Relaxed point defects in AlSiTe3 (P-31m)

Each is one defect in a periodic cell, named by the atoms that it adds and removes. Nearby atoms may have rearranged, and its site needn't be the most stable one. Unless it was free, the lattice is the bulk crystal's, which may come from another functional.

Si in place of one Te atom (Al10Si11Te29, charge +2), loosely relaxed in r2SCAN+rVV10:
50
Lattice="-3.4315 -5.9436 7.1494 -10.2945 5.9436 0 -10.2945 -5.9436 -7.1494" pbc="T T T"
Al -13.785 -3.941 -7.1
Si -10.535 -5.96 -6.081
Te -11.552 -3.822 -5.318
Te -14.893 -2.008 -5.253
Te -19.353 -5.929 -1.843
Te -9.104 -3.875 -1.773
Te -15.848 -3.815 -1.759
Te -19.316 -2.109 -1.83
Te -16.125 0.024 -1.774
Te -9.332 0.061 -1.75
Te -15.874 -8.133 -1.711
Te -12.717 -6.019 -1.75
Te -12.462 -2.107 -1.732
Te -5.754 -2.112 -1.74
Te -12.534 2.144 -1.731
Te -12.572 -10.007 -1.635
Si -16.964 -5.951 -1.12
Si -10.296 -5.984 -1.131
Si -13.698 0.002 -1.112
Si -6.919 0.038 -1.119
Al -20.215 -7.907 0.001
Al -13.636 -3.974 0.025
Al -6.911 -3.964 0.017
Al -20.119 -3.941 0.006
Al -10.269 -1.975 0.022
Al -3.552 -2.018 0.039
Al -17.048 -1.948 0.013
Al -13.673 -7.952 0.091
Al -10.33 1.985 0.075
Si -22.034 -5.909 0.278
Si -10.287 -6.043 1.15
Si -17.002 -5.945 1.165
Si -13.707 0.023 1.17
Si -6.898 0.098 1.16
Te -11.41 -8.249 1.749
Te -7.857 -5.973 1.746
Te -8.067 2.296 1.719
Te -14.6 -5.949 1.832
Te -11.452 -3.897 1.819
Te -4.698 -3.855 1.817
Te -14.851 -2.11 1.812
Te -8.074 -2.033 1.811
Te -11.278 -0.02 1.824
Te -4.476 0.035 1.786
Te -11.589 3.806 1.844
Te -18.233 -3.871 1.882
Te -6.236 -5.959 5.252
Te -9.157 -3.792 5.318
Te -12.571 -1.893 5.511
Si -14.213 -0.007 5.957

Si in place of one Te atom (Al10Si11Te29, charge +4), relaxed in r2SCAN+rVV10:
50
Lattice="-3.4315 -5.9436 7.1494 -10.2945 5.9436 0 -10.2945 -5.9436 -7.1494" pbc="T T T"
Al -13.794 -3.898 -7.024
Al -16.668 -2.178 -6.985
Si -10.706 -5.995 -6.298
Te -11.458 -3.859 -5.362
Te -14.827 -2.065 -5.07
Te -19.283 -2.033 -1.923
Te -12.615 -9.964 -1.845
Te -12.732 -5.989 -1.767
Te -9.095 -3.842 -1.775
Te -5.765 -2.104 -1.775
Te -9.345 0.019 -1.779
Te -15.992 -8.093 -1.668
Te -15.929 -3.839 -1.693
Te -12.492 -2.122 -1.73
Te -16.126 0.024 -1.731
Te -12.551 2.142 -1.712
Te -19.555 -5.861 -1.419
Si -10.297 -5.954 -1.16
Si -13.701 -0.006 -1.089
Si -6.932 0.042 -1.147
Si -17.03 -5.935 -0.922
Si -22.299 -6.052 -0.176
Al -13.686 -7.93 0.018
Al -6.911 -3.952 0.033
Al -10.255 -2.004 0.023
Al -10.346 1.922 -0.004
Al -13.63 -3.974 0.064
Al -19.85 -3.577 0.132
Al -3.615 -2.075 0.062
Al -16.943 -1.911 0.096
Si -10.262 -6.035 1.126
Si -6.878 0.08 1.131
Si -13.657 0.034 1.192
Si -16.994 -5.945 1.357
Te -11.393 -8.268 1.68
Te -8.078 2.284 1.68
Te -7.843 -5.959 1.786
Te -11.426 -3.908 1.822
Te -8.054 -2.024 1.836
Te -11.223 -0.02 1.819
Te -4.456 0.033 1.798
Te -11.533 3.796 1.795
Te -14.551 -5.983 1.864
Te -4.697 -3.86 1.851
Te -14.803 -2.091 1.854
Te -18.102 -3.8 2.078
Te -12.651 -1.997 5.215
Te -9.161 -3.782 5.281
Te -6.293 -5.965 5.36
Si -14.161 -0.027 5.579

Si in place of one Te atom (Al10Si11Te29, charge -2), loosely relaxed in r2SCAN+rVV10:
50
Lattice="-3.4315 -5.9436 7.1494 -10.2945 5.9436 0 -10.2945 -5.9436 -7.1494" pbc="T T T"
Al -17.291 -1.787 -7.077
Si -10.005 -5.933 -6.012
Si -18.05 -0.003 -5.47
Te -11.443 -3.879 -5.43
Te -14.867 -2.103 -5.364
Te -12.577 -9.79 -1.908
Te -19.534 -5.946 -1.9
Te -15.921 -8.052 -1.798
Te -12.703 -5.956 -1.777
Te -9.098 -3.87 -1.796
Te -15.937 -3.847 -1.792
Te -12.513 -2.109 -1.787
Te -16.187 -0.012 -1.793
Te -9.283 0.012 -1.751
Te -12.54 2.094 -1.8
Te -19.436 -2.199 -1.702
Te -5.656 -2.087 -1.75
Si -17.162 -5.956 -1.172
Si -13.751 -0.004 -1.158
Si -10.284 -5.981 -1.121
Si -6.856 0.031 -1.091
Al -17.139 -9.875 0.011
Al -13.691 -7.984 -0.027
Al -13.731 -3.977 -0.013
Al -6.866 -3.973 -0.01
Al -17.185 -2.024 -0.005
Al -10.285 -1.977 -0.01
Al -3.392 -1.947 0
Al -10.267 2.046 -0.011
Al -20.729 -4.158 0.07
Si -17.147 -5.943 1.11
Si -13.723 0.001 1.121
Si -10.316 -5.955 1.158
Si -6.881 0.02 1.19
Te -14.703 -5.957 1.719
Te -11.505 -3.81 1.75
Te -11.292 0.025 1.734
Te -11.439 3.902 1.719
Te -11.513 -8.044 1.828
Te -7.875 -5.951 1.771
Te -18.331 -3.841 1.776
Te -4.637 -3.83 1.754
Te -14.936 -2.093 1.769
Te -8.058 -2.125 1.775
Te -4.435 0.005 1.79
Te -8.089 2.121 1.834
Te -12.589 -2.103 5.265
Te -5.9 -5.92 5.39
Te -9.154 -3.767 5.455
Si -13.745 0.011 6.017

Si in place of one Te atom (Al10Si11Te29, charge +1, atomic moments summing to 0.5 μB), relaxed in r2SCAN+rVV10:
50
Lattice="-3.4315 -5.9436 7.1494 -10.2945 5.9436 0 -10.2945 -5.9436 -7.1494" pbc="T T T"
Si -10.377 -5.95 -6.048
Te -11.559 -3.841 -5.38
Te -15.035 -2.006 -5.387
Te -19.412 -5.873 -1.884
Te -9.103 -3.877 -1.758
Te -15.881 -3.823 -1.753
Te -16.163 0.01 -1.761
Te -9.326 -0.02 -1.767
Te -12.557 2.097 -1.755
Te -15.881 -8.115 -1.739
Te -12.702 -6.036 -1.734
Te -19.357 -2.135 -1.718
Te -12.487 -2.132 -1.748
Te -5.712 -2.119 -1.736
Te -12.5 -10.066 -1.612
Si -17.04 -5.958 -1.145
Si -10.292 -5.971 -1.074
Si -13.731 -0.027 -1.131
Si -6.905 0.019 -1.132
Al -13.682 -3.991 0.017
Al -6.888 -3.95 0.033
Al -17.059 -1.953 0.039
Al -10.279 -1.987 0.026
Al -3.491 -1.991 0.037
Al -10.334 1.967 -0.015
Al -3.513 2.012 0.008
Al -13.671 -7.98 0.076
Al -20.131 -3.837 0.245
Si -21.816 -5.628 0.495
Si -17.07 -5.967 1.139
Si -13.702 0.017 1.149
Si -6.894 0.088 1.146
Si -10.282 -5.974 1.207
Te -8.104 2.257 1.681
Te -14.656 -5.975 1.802
Te -7.84 -5.946 1.792
Te -11.486 -3.847 1.809
Te -4.652 -3.84 1.809
Te -14.864 -2.093 1.815
Te -8.06 -2.045 1.808
Te -11.277 0.004 1.782
Te -4.471 0.04 1.78
Te -11.509 3.82 1.829
Te -11.436 -8.12 1.859
Te -18.142 -3.835 1.96
Te -6.09 -5.974 5.321
Te -9.154 -3.81 5.304
Te -12.66 -2.148 5.277
Si -14.017 -0.144 5.984
Al -10.239 -1.904 6.978

Si in place of one Te atom (Al10Si11Te29, charge -1, atomic moments summing to 0.4 μB), relaxed in r2SCAN+rVV10:
50
Lattice="-3.4315 -5.9436 7.1494 -10.2945 5.9436 0 -10.2945 -5.9436 -7.1494" pbc="T T T"
Al -13.699 -3.953 -7.129
Al -17.195 -1.946 -7.1
Si -10.114 -5.938 -5.94
Si -18.083 0 -5.796
Te -11.459 -3.853 -5.389
Te -14.872 -2.11 -5.35
Te -12.583 -9.78 -1.853
Te -15.947 -8.049 -1.786
Te -19.59 -5.947 -1.837
Te -12.712 -5.947 -1.775
Te -9.096 -3.857 -1.791
Te -15.958 -3.849 -1.792
Te -12.515 -2.115 -1.781
Te -5.646 -2.099 -1.754
Te -16.189 -0.009 -1.799
Te -9.283 0.01 -1.757
Te -12.536 2.093 -1.797
Te -19.41 -2.152 -1.727
Si -17.187 -5.952 -1.167
Si -13.751 -0.006 -1.169
Si -10.294 -5.957 -1.12
Si -6.859 0.008 -1.1
Al -13.711 -7.958 -0.019
Al -20.642 -4.002 0.039
Al -13.735 -3.97 -0.012
Al -6.865 -3.966 -0.008
Al -17.162 -2.009 -0.001
Al -10.291 -1.97 -0.004
Al -3.398 -1.961 0.005
Al -10.283 2.025 -0.01
Si -17.159 -5.941 1.114
Si -13.722 0.007 1.11
Si -10.299 -5.938 1.159
Si -6.871 0.002 1.18
Te -14.717 -5.95 1.73
Te -11.292 0.021 1.745
Te -11.499 -8.038 1.804
Te -7.858 -5.951 1.767
Te -18.335 -3.831 1.786
Te -11.504 -3.811 1.758
Te -4.638 -3.83 1.753
Te -14.927 -2.088 1.763
Te -8.066 -2.121 1.785
Te -4.434 0.001 1.792
Te -8.079 2.112 1.808
Te -11.457 3.868 1.764
Te -12.58 -2.113 5.314
Te -5.87 -5.934 5.414
Te -9.12 -3.806 5.433
Si -13.725 0.003 6.071

Te in place of one Al atom (Al9Si10Te31, charge +1), relaxed in r2SCAN+rVV10:
50
Lattice="-3.4315 -5.9436 7.1494 -10.2945 5.9436 0 -10.2945 -5.9436 -7.1494" pbc="T T T"
Si -10.269 -5.958 -5.998
Te -14.916 -2.105 -5.361
Te -18.131 -0.005 -5.385
Te -11.578 -3.945 -5.208
Te -12.667 -5.809 -1.97
Te -12.407 -9.908 -1.917
Te -16.09 -8.118 -1.877
Te -19.567 -5.96 -1.777
Te -15.956 -3.839 -1.815
Te -9.086 -3.835 -1.796
Te -19.357 -2.124 -1.804
Te -12.513 -2.074 -1.78
Te -5.646 -2.111 -1.782
Te -16.158 0.007 -1.79
Te -9.302 -0.013 -1.791
Te -12.523 2.124 -1.795
Si -10.273 -5.955 -1.183
Si -17.137 -5.943 -1.151
Si -6.88 -0.016 -1.152
Si -13.736 0.031 -1.148
Te -13.703 -7.935 -0.024
Al -20.541 -3.989 -0.022
Al -6.856 -3.957 -0.014
Al -13.741 -3.892 -0.038
Al -17.145 -1.962 -0.019
Al -10.286 -1.979 -0.013
Al -3.429 -1.984 -0.009
Al -3.489 1.949 0.022
Al -10.295 1.967 -0.011
Al -6.868 3.942 -0.007
Si -17.147 -5.953 1.13
Si -10.293 -5.934 1.101
Si -13.724 0.031 1.13
Si -6.896 -0.006 1.126
Te -7.863 -5.933 1.742
Te -11.519 -3.841 1.745
Te -14.739 -5.799 1.844
Te -18.349 -3.838 1.755
Te -4.645 -3.813 1.771
Te -14.93 -2.068 1.771
Te -8.079 -2.116 1.775
Te -11.293 -0.005 1.757
Te -4.467 -0.025 1.76
Te -8.081 2.111 1.769
Te -11.49 3.827 1.767
Te -11.329 -8.096 1.875
Te -5.873 -5.924 5.38
Te -9.115 -3.855 5.355
Te -12.526 -2.121 5.379
Si -13.739 -0.011 6.016

Te in place of one Al atom (Al9Si10Te31, charge -1), loosely relaxed in r2SCAN+rVV10:
50
Lattice="-3.4315 -5.9436 7.1494 -10.2945 5.9436 0 -10.2945 -5.9436 -7.1494" pbc="T T T"
Si -10.275 -5.934 -6.009
Te -14.886 -2.111 -5.417
Te -11.564 -3.88 -5.324
Te -18.163 -0.049 -5.33
Te -12.689 -5.806 -1.95
Te -12.432 -9.84 -1.841
Te -15.968 -3.855 -1.804
Te -9.107 -3.875 -1.769
Te -19.392 -2.122 -1.757
Te -12.53 -2.08 -1.793
Te -16.153 -0.009 -1.798
Te -9.333 -0.013 -1.783
Te -12.527 2.118 -1.783
Te -19.619 -5.873 -1.696
Te -5.602 -2.104 -1.73
Si -17.15 -6.018 -1.234
Si -6.915 -0.024 -1.151
Si -10.318 -5.976 -1.099
Si -13.736 0.024 -1.148
Te -13.707 -7.82 -0.01
Al -6.857 -3.957 -0.025
Al -13.727 -3.934 -0.045
Al -17.165 -2.002 0.004
Al -10.309 -1.992 -0.032
Al -3.412 -1.94 0.017
Al -10.3 1.975 0.004
Al -20.589 -3.939 0.106
Si -17.07 -5.987 1.054
Si -13.722 0.034 1.127
Si -6.9 -0.015 1.122
Si -10.281 -6.002 1.197
Te -7.812 -5.894 1.705
Te -11.513 -3.858 1.748
Te -8.137 -2.111 1.732
Te -4.464 0.032 1.731
Te -18.306 -3.912 1.767
Te -4.627 -3.802 1.763
Te -14.906 -2.078 1.761
Te -11.295 -0.008 1.768
Te -8.068 2.118 1.762
Te -11.494 3.849 1.777
Te -14.701 -5.799 1.863
Te -11.008 -8.142 2.186
Te -6.124 -2.219 4.936
Te -5.835 -5.961 5.331
Te -9.139 -3.894 5.299
Te -12.519 -2.119 5.394
Si -13.714 0.014 6.008
Al -6.882 -3.935 7.025
Al -10.27 -1.983 7.121

Te in place of one Si atom (Al10Si9Te31, charge +2), loosely relaxed in r2SCAN+rVV10:
50
Lattice="-3.4315 -5.9436 7.1494 -10.2945 5.9436 0 -10.2945 -5.9436 -7.1494" pbc="T T T"
Te -17.612 -0.068 -5.418
Te -10.198 -6.011 -5.343
Te -12.013 -3.492 -5.325
Te -14.6 -2.102 -5.16
Te -15.934 -8.016 -1.811
Te -19.555 -5.929 -1.815
Te -12.727 -5.928 -1.764
Te -9.123 -3.87 -1.783
Te -15.956 -3.815 -1.774
Te -19.369 -2.094 -1.778
Te -5.677 -2.127 -1.82
Te -9.321 -0.012 -1.795
Te -12.542 2.073 -1.783
Te -12.498 -2.094 -1.718
Te -16.15 0.015 -1.705
Te -12.608 -9.811 -1.567
Si -6.898 -0.024 -1.176
Si -10.314 -5.961 -1.076
Si -17.147 -5.931 -1.136
Si -13.723 -0.003 -1.075
Al -3.515 -2.011 -0.062
Al -6.912 -3.957 -0.016
Al -20.545 -3.902 -0.05
Al -13.713 -3.901 0.005
Al -17.125 -1.957 0.017
Al -10.277 -2.013 0.008
Al -10.329 1.885 0.024
Al -13.794 -7.786 0.052
Si -17.059 -5.87 1.147
Si -6.896 0.004 1.104
Si -10.315 -5.972 1.207
Si -13.696 -0.007 1.2
Te -4.476 0 1.7
Te -8.039 2.154 1.737
Te -11.53 -8.105 1.817
Te -7.862 -5.952 1.802
Te -14.65 -5.79 1.796
Te -18.345 -3.829 1.814
Te -11.486 -3.834 1.819
Te -14.911 -2.091 1.827
Te -8.044 -2.116 1.772
Te -11.258 -0.069 1.81
Te -4.582 -3.823 1.851
Te -11.755 3.554 1.88
Te -9.114 -3.863 5.279
Te -5.762 -6.004 5.449
Te -12.632 -2.071 5.471
Si -13.722 -0.002 6.363
Al -6.922 -4.047 6.934
Al -10.352 -2.046 6.953

Te in place of one Si atom (Al10Si9Te31, charge +4), relaxed in r2SCAN+rVV10:
50
Lattice="-3.4315 -5.9436 7.1494 -10.2945 5.9436 0 -10.2945 -5.9436 -7.1494" pbc="T T T"
Te -17.305 -1.57 -5.468
Te -10.134 -5.935 -5.409
Te -11.506 -3.352 -5.313
Te -14.519 -2.28 -5.153
Te -19.538 -5.72 -1.966
Te -15.946 -8.007 -1.874
Te -19.339 -1.905 -1.896
Te -12.727 -5.84 -1.825
Te -9.092 -3.742 -1.772
Te -5.683 -2.043 -1.793
Te -16.195 0.028 -1.783
Te -9.341 0.043 -1.771
Te -12.621 2.101 -1.81
Te -12.497 -9.824 -1.711
Te -15.994 -3.805 -1.71
Te -12.522 -2.059 -1.729
Si -17.154 -5.95 -1.126
Si -10.311 -5.815 -1.109
Si -13.789 0.011 -1.096
Si -6.918 0.043 -1.125
Al -13.676 -7.818 -0.188
Al -20.432 -3.645 -0.225
Al -10.442 1.917 -0.067
Al -13.694 -3.883 -0.014
Al -6.884 -3.917 -0.014
Al -10.316 -1.962 0.02
Al -3.519 -2.002 -0.02
Al -17.166 -1.885 -0.004
Si -17.203 -5.919 1.167
Si -10.29 -5.916 1.174
Si -13.823 -0.003 1.184
Si -6.789 0.042 1.158
Te -11.507 -8.064 1.7
Te -14.782 -5.988 1.843
Te -7.859 -5.924 1.79
Te -18.611 -3.947 1.82
Te -11.527 -3.831 1.83
Te -4.699 -3.81 1.815
Te -15.022 -2.141 1.81
Te -8.08 -2.024 1.798
Te -11.372 -0.027 1.817
Te -4.364 0.05 1.781
Te -11.656 3.626 1.826
Te -8.323 1.897 2.054
Te -8.994 -3.928 5.174
Te -12.773 -2.087 5.32
Te -5.757 -5.941 5.512
Al -10.324 -1.924 6.21
Si -13.686 0.049 6.32
Al -6.849 -3.919 7.018

Te in place of one Si atom (Al10Si9Te31, charge -2), loosely relaxed in r2SCAN+rVV10:
50
Lattice="-3.4315 -5.9436 7.1494 -10.2945 5.9436 0 -10.2945 -5.9436 -7.1494" pbc="T T T"
Te -14.948 -2.12 -5.604
Te -11.971 -3.409 -5.409
Te -17.594 -0.215 -5.428
Te -9.868 -5.176 -4.842
Te -15.928 -8.026 -1.927
Te -19.561 -5.914 -1.938
Te -15.94 -3.808 -1.882
Te -12.547 2.053 -1.905
Te -5.656 -2.153 -1.765
Te -19.425 -2.126 -1.758
Te -16.175 -0.001 -1.759
Te -9.31 -0.035 -1.762
Te -12.722 -5.99 -1.736
Te -12.518 -2.125 -1.744
Te -9.112 -3.846 -1.638
Te -12.64 -9.98 -1.392
Si -17.151 -5.94 -1.292
Si -13.73 0.004 -1.156
Si -6.879 -0.054 -1.128
Si -10.316 -5.982 -1.043
Al -17.146 -1.992 -0.059
Si -10.408 5.713 -0.083
Al -20.598 -4.033 0.044
Al -13.761 -3.949 -0.048
Al -3.43 -2.017 -0.02
Al -10.304 1.934 -0.031
Al -13.762 -7.945 0.064
Al -6.853 -3.992 0.063
Al -10.327 -1.988 0.078
Si -17.153 -5.923 0.985
Si -13.718 0.02 1.119
Si -10.332 -6.001 1.235
Si -6.858 -0.013 1.154
Te -11.529 3.725 1.53
Te -14.752 -5.82 1.702
Te -18.295 -3.795 1.673
Te -14.918 -2.072 1.748
Te -4.431 0.005 1.737
Te -8.044 2.103 1.739
Te -7.871 -5.988 1.803
Te -11.542 -3.85 1.818
Te -4.659 -3.845 1.78
Te -8.069 -2.115 1.801
Te -11.307 -0.033 1.788
Te -11.532 -8.112 1.897
Te -9.119 -3.93 5.238
Te -5.67 -5.955 5.591
Te -12.606 -1.963 5.571
Al -6.905 -3.971 6.976
Al -10.266 -2.034 6.956

Te in place of one Si atom (Al10Si9Te31, charge -4), loosely relaxed in r2SCAN+rVV10:
50
Lattice="-3.4315 -5.9436 7.1494 -10.2945 5.9436 0 -10.2945 -5.9436 -7.1494" pbc="T T T"
Te -18.258 0.031 -5.661
Te -11.442 -3.99 -5.593
Te -14.957 -2.153 -5.471
Te -10.475 -7.204 -3.571
Te -12.568 2.048 -2.043
Te -19.493 -5.958 -1.899
Te -5.747 -2.074 -1.895
Te -9.269 0.027 -1.866
Te -15.935 -7.985 -1.821
Te -12.562 -2.137 -1.789
Te -12.566 -9.845 -1.688
Te -9.118 -3.728 -1.721
Te -16.241 -0.062 -1.722
Te -15.894 -3.782 -1.597
Te -12.9 -5.799 -1.529
Si -10.326 -5.944 -1.332
Te -19.074 -2.257 -1.263
Si -13.762 0.004 -1.272
Si -6.857 0.073 -1.188
Si -17.127 -5.898 -1.101
Al -3.502 -1.828 -0.391
Al -10.154 2.081 -0.315
Al -13.715 -8 0.005
Al -20.654 -4.019 -0.022
Al -6.888 -3.963 -0.007
Al -10.35 -1.947 0.004
Al -13.754 -3.973 0.193
Al -17.055 -1.962 0.391
Si -10.304 -5.951 0.994
Si -13.695 0.091 1.014
Si -6.855 0.064 1.09
Te -11.616 3.803 1.109
Si -17.164 -5.973 1.183
Te -4.625 -3.751 1.606
Te -11.271 0.101 1.638
Te -4.413 0.009 1.67
Te -8.072 2.17 1.718
Te -11.495 -8.002 1.822
Te -11.452 -3.819 1.797
Te -8.053 -2.034 1.756
Te -14.76 -6.022 1.877
Te -7.928 -5.802 1.873
Te -14.814 -1.993 1.921
Te -18.382 -3.953 1.97
Te -5.706 -5.824 5.32
Te -9.064 -3.79 5.327
Te -12.493 -1.893 5.337
Si -13.699 0.059 6.944
Al -10.32 -1.9 7.031
Al -6.767 -3.967 7.051

Te in place of one Si atom (Al10Si9Te31, charge -6), relaxed in r2SCAN+rVV10:
50
Lattice="-3.4315 -5.9436 7.1494 -10.2945 5.9436 0 -10.2945 -5.9436 -7.1494" pbc="T T T"
Te -11.435 -3.855 -5.652
Te -18.218 0.065 -5.675
Te -14.958 -2.152 -5.498
Te -10.824 -6.871 -3.619
Te -12.554 2.018 -2.125
Te -15.965 -7.968 -1.891
Te -19.481 -5.928 -1.905
Te -5.706 -2.087 -1.826
Te -9.251 -0.039 -1.82
Te -12.507 -9.788 -1.721
Te -9.06 -3.781 -1.651
Te -12.545 -2.168 -1.747
Te -16.179 -0.048 -1.736
Te -15.907 -3.76 -1.598
Si -10.335 -5.999 -1.351
Te -12.993 -5.717 -1.385
Te -19.023 -2.168 -1.388
Si -13.715 0.002 -1.252
Si -17.113 -5.888 -1.101
Si -6.83 0.056 -1.133
Al -3.417 -1.835 -0.386
Al -10.134 2.106 -0.428
Al -13.699 -7.983 -0.052
Al -20.615 -3.967 -0.062
Al -6.878 -4.014 0.033
Al -10.341 -2.019 0.041
Al -13.807 -3.934 0.321
Al -17.106 -2.025 0.35
Si -10.329 -5.974 0.966
Si -13.663 0.077 1.033
Si -6.824 0.068 1.149
Te -11.647 3.549 1.116
Si -17.155 -5.969 1.184
Te -4.656 -3.8 1.627
Te -11.263 -0.043 1.702
Te -4.358 0.005 1.693
Te -8.108 2.179 1.681
Te -11.476 -8.034 1.8
Te -8.043 -2.034 1.799
Te -7.95 -5.846 1.862
Te -11.425 -3.866 1.852
Te -14.875 -1.966 1.923
Te -14.799 -5.959 1.982
Te -18.374 -3.933 1.951
Te -12.443 -1.942 5.233
Te -5.77 -5.833 5.262
Te -9.058 -3.797 5.371
Si -13.68 0.083 6.92
Al -6.742 -3.97 7.021
Al -10.356 -1.87 7.019

Te in place of one Si atom (Al10Si9Te31, charge +1, atomic moments summing to 0.6 μB), relaxed in r2SCAN+rVV10:
50
Lattice="-3.4315 -5.9436 7.1494 -10.2945 5.9436 0 -10.2945 -5.9436 -7.1494" pbc="T T T"
Te -11.851 -3.473 -5.385
Te -17.643 -0.144 -5.408
Te -10.273 -5.929 -5.282
Te -14.866 -2.024 -5.301
Te -15.939 -8.031 -1.825
Te -19.547 -5.923 -1.838
Te -12.716 -5.942 -1.759
Te -9.111 -3.871 -1.764
Te -15.937 -3.815 -1.809
Te -19.374 -2.107 -1.779
Te -5.655 -2.121 -1.787
Te -9.307 -0.007 -1.774
Te -12.538 2.086 -1.792
Te -12.508 -2.095 -1.73
Te -16.156 0.013 -1.738
Te -12.561 -9.854 -1.564
Si -17.134 -5.927 -1.179
Si -10.301 -5.97 -1.077
Si -13.727 0.009 -1.105
Si -6.878 -0.024 -1.147
Al -13.746 -7.85 0.027
Al -20.499 -3.958 0.013
Al -6.893 -3.971 0.002
Al -13.726 -3.917 -0.003
Al -17.111 -1.959 -0.01
Al -10.292 -2.009 0.009
Al -3.493 -2.019 0.009
Al -10.307 1.907 0.011
Si -17.111 -5.879 1.104
Si -6.876 -0.009 1.133
Si -10.307 -5.976 1.206
Si -13.723 0.017 1.17
Te -4.451 0.026 1.744
Te -8.047 2.121 1.74
Te -11.511 -8.105 1.817
Te -7.863 -5.953 1.797
Te -14.697 -5.839 1.769
Te -18.293 -3.764 1.756
Te -11.51 -3.842 1.814
Te -4.694 -3.845 1.809
Te -14.911 -2.078 1.799
Te -8.073 -2.11 1.782
Te -11.292 -0.053 1.81
Te -11.697 3.505 1.85
Te -9.104 -3.869 5.291
Te -5.781 -5.978 5.53
Te -12.606 -2.057 5.508
Si -13.729 -0.001 6.412
Al -6.927 -3.964 7.038
Al -10.296 -2.042 6.993

Te in place of one Si atom (Al10Si9Te31, charge +3, atomic moments summing to 0.6 μB), loosely relaxed in r2SCAN+rVV10:
50
Lattice="-3.4315 -5.9436 7.1494 -10.2945 5.9436 0 -10.2945 -5.9436 -7.1494" pbc="T T T"
Te -17.331 -1.564 -5.468
Te -10.023 -6.033 -5.413
Te -11.648 -3.525 -5.364
Te -14.423 -2.235 -5.135
Te -19.556 -5.725 -1.933
Te -19.357 -1.91 -1.869
Te -15.936 -8.002 -1.847
Te -12.741 -5.875 -1.792
Te -16.019 -3.78 -1.767
Te -9.108 -3.755 -1.782
Te -5.692 -2.05 -1.775
Te -16.195 0.041 -1.775
Te -9.337 0.036 -1.781
Te -12.628 2.106 -1.838
Te -12.543 -9.805 -1.651
Te -12.511 -2.063 -1.724
Si -17.15 -5.934 -1.149
Si -10.335 -5.82 -1.101
Si -13.781 0.015 -1.122
Si -6.918 0.049 -1.121
Al -20.472 -3.645 -0.205
Al -10.45 1.913 -0.084
Al -13.753 -7.787 -0.022
Al -13.741 -3.873 -0.019
Al -6.905 -3.924 -0.014
Al -10.305 -1.971 0.009
Al -3.51 -1.982 -0.033
Al -17.156 -1.908 0.005
Si -17.152 -5.899 1.142
Si -10.302 -5.914 1.181
Si -13.823 0.026 1.155
Si -6.806 0.04 1.162
Te -11.515 -8.062 1.737
Te -14.714 -5.798 1.748
Te -7.863 -5.935 1.781
Te -18.575 -3.923 1.778
Te -11.514 -3.807 1.814
Te -4.692 -3.79 1.793
Te -14.992 -2.101 1.798
Te -8.078 -2.033 1.794
Te -11.377 -0.051 1.789
Te -4.389 0.044 1.776
Te -11.659 3.61 1.812
Te -8.358 1.914 2.004
Te -8.972 -3.929 5.21
Te -12.743 -2.115 5.305
Te -5.732 -5.946 5.519
Al -10.316 -1.937 6.242
Si -13.656 0.01 6.333
Al -6.803 -3.944 7.069

Te in place of one Si atom (Al10Si9Te31, charge -1, atomic moments summing to 0.5 μB), relaxed in r2SCAN+rVV10:
50
Lattice="-3.4315 -5.9436 7.1494 -10.2945 5.9436 0 -10.2945 -5.9436 -7.1494" pbc="T T T"
Te -11.866 -3.43 -5.426
Te -14.912 -2.069 -5.435
Te -17.64 -0.132 -5.436
Te -10.14 -5.678 -5.134
Te -15.944 -8.021 -1.879
Te -19.554 -5.921 -1.882
Te -12.718 -5.954 -1.773
Te -9.108 -3.861 -1.756
Te -15.947 -3.821 -1.839
Te -19.384 -2.112 -1.785
Te -12.52 -2.108 -1.767
Te -16.15 -0.002 -1.773
Te -12.531 2.08 -1.825
Te -5.622 -2.115 -1.748
Te -9.307 0.017 -1.738
Te -12.573 -9.87 -1.569
Si -17.15 -5.935 -1.214
Si -10.306 -5.975 -1.096
Si -13.72 0.009 -1.133
Si -6.874 -0.03 -1.115
Al -13.766 -7.881 0.019
Al -20.537 -3.987 0.013
Al -6.887 -3.992 -0.005
Al -13.745 -3.92 -0.033
Al -17.113 -1.97 -0.034
Al -10.306 -2.017 0.005
Al -3.421 -2.041 0.081
Al -10.338 1.95 0.087
Si -17.139 -5.907 1.065
Si -13.721 0.013 1.142
Si -10.325 -6.002 1.185
Si -6.856 -0.001 1.165
Te -14.716 -5.83 1.725
Te -18.293 -3.772 1.712
Te -11.528 -8.104 1.811
Te -7.886 -5.975 1.782
Te -11.515 -3.867 1.793
Te -4.742 -3.876 1.767
Te -14.914 -2.079 1.771
Te -8.069 -2.112 1.776
Te -11.294 -0.121 1.781
Te -4.428 0.029 1.772
Te -8.044 2.119 1.767
Te -11.72 3.449 1.842
Te -9.108 -3.887 5.299
Te -5.739 -5.968 5.611
Te -12.601 -2.019 5.607
Si -13.706 0.033 6.598
Al -10.242 -2.024 7.047
Al -6.917 -3.936 7.059
